Relaxed surfaces of NiRuSbO6 (Cmmm)

Miller indices refer to the conventional cell with roughly a = 6.5 Å, b = 6.5 Å, c = 9.1 Å. A slab's termination, or an adsorbate's site, needn't be the most stable one. Unless it was free, the lattice is the bulk crystal's, which may come from another functional.

A (010) slab (16 Ni, 96 O, 16 Ru and 16 Sb atoms), relaxed in r2SCAN+U:
144
Lattice="11.2456 0 0 3.7045 10.6248 0 0 0 26.8227" pbc="T T F"
O 1.343 0.96 7.207
O 3.741 2.655 7.234
O 6.122 4.343 7.218
O 8.818 6.273 7.207
O 11.216 7.968 7.234
O 13.597 9.656 7.218
O 3.641 0.111 8.333
O 10.073 1.646 8.344
Ru 2.489 1.757 8.341
O 8.651 3.651 8.323
O 11.116 5.423 8.333
O 6.302 6.958 8.344
Ru 9.964 7.07 8.341
O 4.881 8.963 8.323
O 6.167 1.906 8.355
O 1.315 3.392 8.357
Ru 4.993 3.54 8.362
O 3.842 5.188 8.372
Ni 7.476 5.306 8.391
O 13.642 7.218 8.355
O 8.79 8.705 8.357
Ru 12.468 8.853 8.362
O 11.317 10.5 8.372
Ni 3.706 10.618 8.391
Sb 10.64 3.559 8.644
Ni 1.854 5.305 8.624
Sb 6.87 8.871 8.644
Ni 9.329 10.617 8.624
Sb 8.084 1.744 8.664
Sb 4.313 7.056 8.664
O 1.283 0.891 9.727
O 3.749 2.649 9.652
O 6.213 4.397 9.74
O 8.758 6.204 9.727
O 11.224 7.961 9.652
O 13.688 9.71 9.74
O 10.622 3.572 10.545
O 6.851 8.884 10.545
O 5.623 0.005 10.615
O 8.095 1.766 10.561
O 13.098 5.318 10.615
O 4.325 7.078 10.561
Ni 3.746 2.663 11.646
Ni 11.221 7.976 11.646
Sb 1.282 0.904 11.69
O 1.729 2.833 11.727
Sb 6.207 4.419 11.703
Sb 8.757 6.216 11.69
O 9.204 8.145 11.727
Sb 13.682 9.732 11.703
O 3.246 0.705 11.756
O 10.528 1.033 11.767
O 5.758 2.491 11.769
O 8.206 4.293 11.789
Ru 11.875 4.435 11.829
O 4.242 4.619 11.755
O 10.721 6.017 11.756
O 6.758 6.346 11.767
O 13.233 7.803 11.769
O 4.435 9.605 11.789
Ru 8.104 9.747 11.829
O 11.717 9.932 11.755
Ru 6.857 0.888 11.865
Ni 9.367 2.664 11.885
Ru 3.087 6.201 11.865
Ni 5.597 7.976 11.885
O 5.631 0.003 13.028
O 1.86 5.315 13.028
O 8.057 1.718 13.12
O 10.697 3.602 13.109
O 4.287 7.03 13.12
O 6.926 8.915 13.109
O 1.316 0.963 13.703
O 6.151 4.39 13.714
O 8.791 6.275 13.703
O 13.626 9.703 13.714
O 3.742 2.678 13.795
O 11.217 7.99 13.795
Ni 0.006 0.017 14.938
Ni 7.481 5.329 14.938
Ru 2.516 1.792 14.958
Ru 4.973 3.558 14.994
O 8.642 3.7 15.034
Ru 9.991 7.104 14.958
Ru 12.448 8.87 14.994
O 4.872 9.012 15.034
O 3.615 0.19 15.054
O 10.09 1.647 15.056
Sb 8.091 1.776 15.132
O 6.127 1.975 15.067
O 1.361 3.373 15.068
Sb 10.641 3.573 15.119
O 3.873 5.16 15.096
O 11.09 5.502 15.054
O 6.32 6.959 15.056
Sb 4.321 7.089 15.132
O 13.602 7.288 15.067
O 8.836 8.686 15.068
Sb 6.87 8.886 15.119
O 11.348 10.473 15.096
Ni 5.627 0.017 15.177
Ni 13.102 5.33 15.177
O 3.75 2.675 16.208
O 11.225 7.987 16.208
O 1.277 0.915 16.261
O 6.226 4.421 16.278
O 8.752 6.227 16.261
O 13.701 9.733 16.278
O 8.09 1.789 17.095
O 10.635 3.595 17.083
O 4.32 7.102 17.095
O 6.864 8.908 17.083
O 5.624 0.032 17.17
O 13.099 5.344 17.17
Sb 1.289 0.937 18.159
Ni 3.749 2.688 18.198
Sb 6.208 4.434 18.179
Sb 8.764 6.249 18.159
Ni 11.224 8 18.198
Sb 13.683 9.746 18.179
Ni 9.371 2.687 18.432
Ni 5.601 8 18.432
O 3.206 0.775 18.468
Ru 6.884 0.923 18.482
O 10.546 1.035 18.479
O 5.732 2.57 18.49
O 1.76 2.805 18.451
O 8.197 4.342 18.499
Ru 11.855 4.452 18.461
O 4.287 4.6 18.466
O 10.681 6.087 18.468
Ru 3.114 6.235 18.482
O 6.775 6.347 18.479
O 13.207 7.882 18.49
O 9.235 8.117 18.451
O 4.426 9.654 18.499
Ru 8.085 9.765 18.461
O 11.762 9.913 18.466
O 5.631 0.025 19.589
O 8.03 1.72 19.615
O 10.726 3.649 19.605
O 1.861 5.337 19.589
O 4.26 7.032 19.615
O 6.955 8.962 19.605

A (011) slab (16 Ni, 96 O, 16 Ru and 16 Sb atoms), relaxed in r2SCAN+U:
144
Lattice="11.2534 0 0 -0.003 13.029 0 0 0 24.3679" pbc="T T F"
O 8.413 1.571 7.116
O 8.429 4.939 7.114
O 8.412 8.085 7.116
O 8.428 11.453 7.114
O 10.339 3.245 7.257
Sb 2.5 3.255 7.341
Sb 2.499 9.769 7.341
O 10.338 9.76 7.257
O 6.291 3.265 7.544
Ru 8.154 3.255 7.496
O 6.29 9.78 7.544
Ru 8.152 9.769 7.496
O 3.827 1.996 8.137
O 3.823 4.511 8.145
O 3.825 8.51 8.137
O 3.822 11.026 8.145
O 5.794 6.505 8.189
Ni 9.309 6.508 8.189
O 5.792 13.019 8.189
Ni 9.307 13.022 8.189
O 1.786 6.512 8.258
Ni 3.711 6.513 8.336
O 1.784 13.027 8.259
Ni 3.709 13.027 8.336
O 1.364 3.243 8.912
O 1.363 9.758 8.912
O 10.627 1.288 9.019
Ru 10.682 3.263 9.018
O 10.645 5.222 8.991
O 10.625 7.802 9.019
Ru 10.68 9.778 9.018
O 10.644 11.737 8.991
Sb 5.068 3.253 9.124
Sb 5.066 9.767 9.124
O 8.693 3.259 9.26
O 8.691 9.773 9.26
Sb 0.69 0.006 9.829
Sb 0.689 6.52 9.828
O 8.197 6.506 9.796
O 8.195 13.021 9.796
Ru 6.255 6.507 9.897
Ru 6.253 13.021 9.897
O 6.263 1.945 9.989
O 6.247 4.56 10.011
O 6.261 8.459 9.989
O 6.246 11.075 10.011
O 4.308 0.002 10.209
O 4.307 6.516 10.209
O 3.919 3.255 10.752
O 3.918 9.769 10.752
O 1.879 1.257 10.884
Ni 7.474 3.25 10.937
Ni 1.876 3.254 10.94
O 11.109 3.26 10.948
O 1.874 5.253 10.874
O 1.877 7.772 10.884
Ni 1.875 9.769 10.94
Ni 7.472 9.764 10.937
O 11.108 9.774 10.948
O 1.873 11.767 10.874
O 10.69 6.505 11.44
O 10.688 13.02 11.44
Ru 8.771 0.003 11.712
O 8.779 1.952 11.736
O 8.772 4.555 11.734
Ru 8.769 6.517 11.712
O 8.778 8.466 11.736
O 8.77 11.07 11.734
O 6.865 0 11.811
Sb 3.127 6.506 11.788
O 6.864 6.515 11.811
Sb 3.126 13.021 11.789
O 4.37 1.302 12.631
O 6.284 3.253 12.557
Sb 10.021 3.262 12.579
O 4.376 5.213 12.633
O 4.369 7.816 12.631
O 6.283 9.768 12.557
Sb 10.019 9.776 12.579
O 4.374 11.727 12.634
Ru 4.379 3.251 12.656
Ru 4.377 9.765 12.656
O 2.458 3.263 12.928
O 2.457 9.777 12.928
Ni 0.02 0 13.428
Ni 5.675 0.004 13.431
Ni 0.018 6.514 13.428
O 2.039 6.508 13.42
Ni 5.674 6.518 13.431
O 2.037 13.023 13.42
O 0.017 1.996 13.484
O 0.02 4.515 13.493
O 0.016 8.511 13.484
O 0.019 11.03 13.494
O 9.23 -0.001 13.616
O 9.229 6.513 13.616
O 8.841 3.252 14.159
O 8.839 9.767 14.159
O 6.887 1.309 14.379
O 6.901 5.208 14.357
O 6.885 7.823 14.379
O 6.899 11.722 14.357
Sb 1.206 3.248 14.539
Ru 6.893 3.261 14.471
Sb 1.204 9.762 14.539
Ru 6.892 9.776 14.471
O 4.951 3.262 14.572
O 4.95 9.776 14.572
O 4.455 6.51 15.108
O 4.454 13.024 15.108
Sb 8.082 0.001 15.244
Sb 8.08 6.516 15.244
O 2.523 1.966 15.349
O 2.521 8.48 15.349
O 2.502 4.546 15.377
Ru 2.466 6.505 15.35
O 2.501 11.06 15.377
Ru 2.464 13.019 15.35
O 0.532 0.01 15.456
O 0.53 6.524 15.456
Ni 9.437 3.255 16.032
Ni 9.436 9.77 16.032
O 0.109 3.256 16.109
O 0.107 9.77 16.11
O 9.323 1.258 16.231
Ni 3.839 3.261 16.179
O 7.354 3.263 16.179
O 9.324 5.257 16.223
O 9.321 7.772 16.231
Ni 3.837 9.775 16.179
O 7.353 9.778 16.179
O 9.323 11.771 16.223
O 6.856 6.503 16.824
O 6.855 13.017 16.824
Ru 4.994 6.513 16.872
Ru 4.992 13.028 16.872
Sb 10.649 -0.001 17.027
Sb 10.648 6.513 17.027
O 2.81 0.008 17.111
O 2.809 6.523 17.111
O 4.736 1.683 17.252
O 4.719 4.83 17.254
O 4.735 8.198 17.252
O 4.717 11.344 17.254

A (021) slab (16 Ni, 96 O, 16 Ru and 16 Sb atoms), relaxed in r2SCAN+U with the first 62 atoms held:
144
Lattice="10.2596 0 0 -4.1345 12.3556 0 0 0 28.1184" pbc="T T F"
Sb 0.364 3.552 11.489
Sb -1.703 9.73 11.489
O 6.356 5.556 11.655
O 4.289 11.734 11.655
Ru 2.74 0.912 11.984
O 2.103 2.773 11.99
O 1.277 5.231 11.986
Ru 0.673 7.089 11.984
O 0.036 8.951 11.99
O -0.79 11.409 11.986
O 7.161 2.4 12.315
O 5.093 8.578 12.315
Ni 3.06 4.462 12.517
Ni 0.993 10.64 12.517
O 1.027 0.346 12.719
O -1.04 6.523 12.719
Ru 5.448 1.834 13.049
O 4.844 3.692 13.048
O 4.017 6.151 13.044
Ru 3.381 8.012 13.049
O 2.776 9.87 13.048
O 1.95 12.329 13.044
O -0.235 3.367 13.379
O -2.302 9.545 13.379
Sb 5.757 5.371 13.545
Sb 3.689 11.549 13.545
O 3.716 1.249 13.643
O 1.649 7.427 13.643
O 8.827 0.847 14.057
Ni 8.188 2.746 14.059
O 7.549 4.645 14.061
O 6.76 7.024 14.057
Ni 6.121 8.924 14.059
O 5.481 10.823 14.061
O 2.401 4.243 14.475
O 0.333 10.42 14.475
Sb 0.36 0.121 14.574
Sb -1.707 6.298 14.574
O 6.351 2.125 14.739
O 4.284 8.302 14.739
O 1.273 1.799 15.071
Ru 0.668 3.658 15.069
O 0.032 5.519 15.075
O -0.795 7.977 15.071
Ru -1.399 9.835 15.069
O -2.035 11.697 15.075
O 5.089 5.146 15.4
O 3.022 11.324 15.4
Ni 3.056 1.03 15.601
Ni 0.989 7.208 15.601
O 9.216 3.092 15.803
O 7.148 9.269 15.803
O 4.839 0.261 16.132
O 4.013 2.719 16.128
Ru 3.377 4.58 16.134
O 2.772 6.438 16.132
O 1.946 8.897 16.128
Ru 1.309 10.758 16.134
O 7.953 6.113 16.464
O 5.886 12.291 16.464
Sb 5.752 1.939 16.629
Sb 3.685 8.117 16.629
O 2.193 4.154 7.256
O 0.126 10.332 7.256
O -0.268 5.35 7.609
O -2.335 11.528 7.609
O 0.865 1.773 7.655
O -1.203 7.951 7.655
Ni 0.446 3.606 7.767
Ni -1.622 9.784 7.767
O 4.569 4.972 8.293
O 2.502 11.15 8.293
Sb 2.3 0.806 8.42
Sb 0.233 6.983 8.42
O 4.215 0.092 8.849
O 3.415 2.463 8.845
O 2.148 6.27 8.849
O 1.348 8.641 8.845
Ru 2.845 4.422 8.88
Ru 0.778 10.6 8.88
O 7.155 5.824 9.241
O 5.087 12.001 9.241
Ni 5.088 1.708 9.511
Ni 3.021 7.886 9.511
O 1.075 3.811 9.653
O -0.992 9.988 9.653
O 6.967 1.01 9.809
O 6.177 3.382 9.79
Ru 5.561 5.298 9.844
O 4.9 7.188 9.809
O 4.109 9.56 9.79
Ru 3.494 11.476 9.844
O 1.804 0.606 10.317
O -0.264 6.784 10.317
Sb 7.789 2.608 10.546
Sb 5.722 8.786 10.546
O 3.731 4.672 10.566
O 1.664 10.85 10.566
O 9.608 1.903 10.898
O 8.82 4.263 10.901
O 7.54 8.081 10.898
O 6.753 10.441 10.901
Ni 8.156 6.164 10.955
Ni 6.089 12.342 10.955
O 4.484 1.501 11.397
O 2.417 7.679 11.397
O 1.636 3.992 16.72
O -0.431 10.17 16.72
O 7.539 1.226 17.246
O 6.755 3.582 17.246
Ni 6.163 5.509 17.171
O 5.472 7.404 17.246
O 4.687 9.76 17.246
Ni 4.096 11.687 17.171
O 2.393 0.81 17.568
Sb 8.588 2.885 17.577
O 0.326 6.987 17.568
Sb 6.52 9.062 17.577
O 4.301 4.882 17.814
O 2.234 11.06 17.814
Ru 0.614 0.216 18.262
O -0.049 2.115 18.317
O -0.844 4.48 18.315
Ru -1.453 6.393 18.263
O -2.116 8.293 18.317
O -2.911 10.658 18.315
O 4.968 1.677 18.451
O 2.901 7.855 18.451
Ni 1.014 3.785 18.583
Ni -1.054 9.962 18.583
O 7.186 5.856 18.869
O 5.119 12.034 18.869
Ru 3.379 1.14 19.306
O 2.708 3.032 19.298
O 1.913 5.406 19.292
Ru 1.311 7.318 19.306
O 0.641 9.21 19.298
O -0.154 11.583 19.292
Sb 3.686 4.68 19.692
Sb 1.619 10.857 19.692
O 1.609 0.553 19.797
O -0.458 6.731 19.797
O 3.805 1.273 20.959
O 1.737 7.45 20.959

A (110) slab (12 Ni, 72 O, 12 Ru and 12 Sb atoms), relaxed in r2SCAN+U with the first 36 atoms held:
108
Lattice="9.2403 0 0 4.6002 9.1705 0 0 0 27.7995" pbc="T T F"
O 0.887 1.605 11.824
O 5.507 1.605 11.824
O 5.488 7.571 11.839
O 10.108 7.571 11.839
O 5.436 4.589 11.9
O 10.057 4.589 11.9
Ni 4.599 0.006 12.741
Ni 9.219 0.006 12.741
Ru 4.611 3.065 12.731
Ru 9.231 3.065 12.731
Ru 4.566 6.117 12.75
Ru 9.186 6.117 12.75
O 3.69 1.611 13.642
O 8.31 1.611 13.642
O 3.741 4.593 13.582
O 8.361 4.593 13.582
O 8.29 7.577 13.657
O 12.911 7.577 13.657
O 5.985 3.052 14.12
O 10.605 3.052 14.12
O 5.962 6.13 14.136
O 10.582 6.13 14.136
O 1.395 0.011 14.158
O 6.015 0.011 14.158
Sb 2.285 1.569 15.044
Sb 6.906 1.569 15.044
Ni 6.888 4.594 15.048
Ni 11.508 4.594 15.048
Sb 6.87 7.619 15.052
Sb 11.49 7.619 15.052
O 3.16 0.007 15.938
O 7.78 0.007 15.938
O 3.194 3.059 15.959
O 7.814 3.059 15.959
O 3.17 6.137 15.975
O 7.79 6.137 15.975
O 4.644 7.046 6.861
O 9.264 7.046 6.861
O 5.267 1.561 7.208
O 9.888 1.561 7.208
O 5.446 4.445 7.258
O 10.066 4.445 7.258
Ru 4.709 2.993 8.117
Ru 9.329 2.993 8.117
Ni 4.52 0.006 8.247
Ni 9.14 0.006 8.247
Ru 4.627 5.996 8.203
Ru 9.247 5.996 8.203
O 3.528 4.614 8.769
O 8.148 4.614 8.768
O 3.519 1.56 8.934
O 8.14 1.56 8.934
O 8.27 7.615 9.057
O 12.89 7.615 9.057
O 6.006 6.146 9.454
O 10.626 6.146 9.454
O 5.889 3.051 9.578
O 10.509 3.051 9.578
O 5.978 9.165 9.561
O 10.598 9.165 9.561
Sb 2.295 1.557 10.448
Sb 6.915 1.557 10.448
Ni 6.9 4.597 10.413
Ni 11.52 4.597 10.413
Sb 6.914 7.634 10.463
Sb 11.534 7.634 10.463
O 3.226 3.064 11.296
O 7.846 3.064 11.296
O 3.192 6.118 11.335
O 7.812 6.118 11.335
O 3.171 0.02 11.35
O 7.791 0.02 11.35
O 0.883 1.617 16.462
O 5.503 1.617 16.462
O 5.427 4.597 16.545
O 10.047 4.597 16.545
O 5.483 7.575 16.474
O 10.104 7.575 16.474
Ni 4.596 0.012 17.356
Ni 9.216 0.012 17.356
Ru 4.588 3.079 17.361
Ru 9.209 3.079 17.361
Ru 4.542 6.118 17.38
Ru 9.162 6.118 17.38
O 3.636 1.591 18.215
O 8.256 1.591 18.215
O 3.683 4.6 18.212
O 8.303 4.6 18.212
O 8.244 7.608 18.235
O 12.864 7.608 18.235
O 5.847 3.023 18.816
O 10.467 3.023 18.816
O 5.835 6.169 18.824
O 10.455 6.169 18.824
O 1.264 0.016 18.922
O 5.884 0.016 18.922
Sb 2.358 1.576 19.667
Sb 6.978 1.576 19.667
Ni 6.868 4.603 19.72
Ni 11.489 4.603 19.72
Sb 6.946 7.622 19.678
Sb 11.567 7.622 19.678
O 3.061 0.015 20.656
O 7.681 0.015 20.656
O 2.87 3.015 20.749
O 7.49 3.015 20.749
O 7.476 6.192 20.764
O 12.096 6.192 20.763
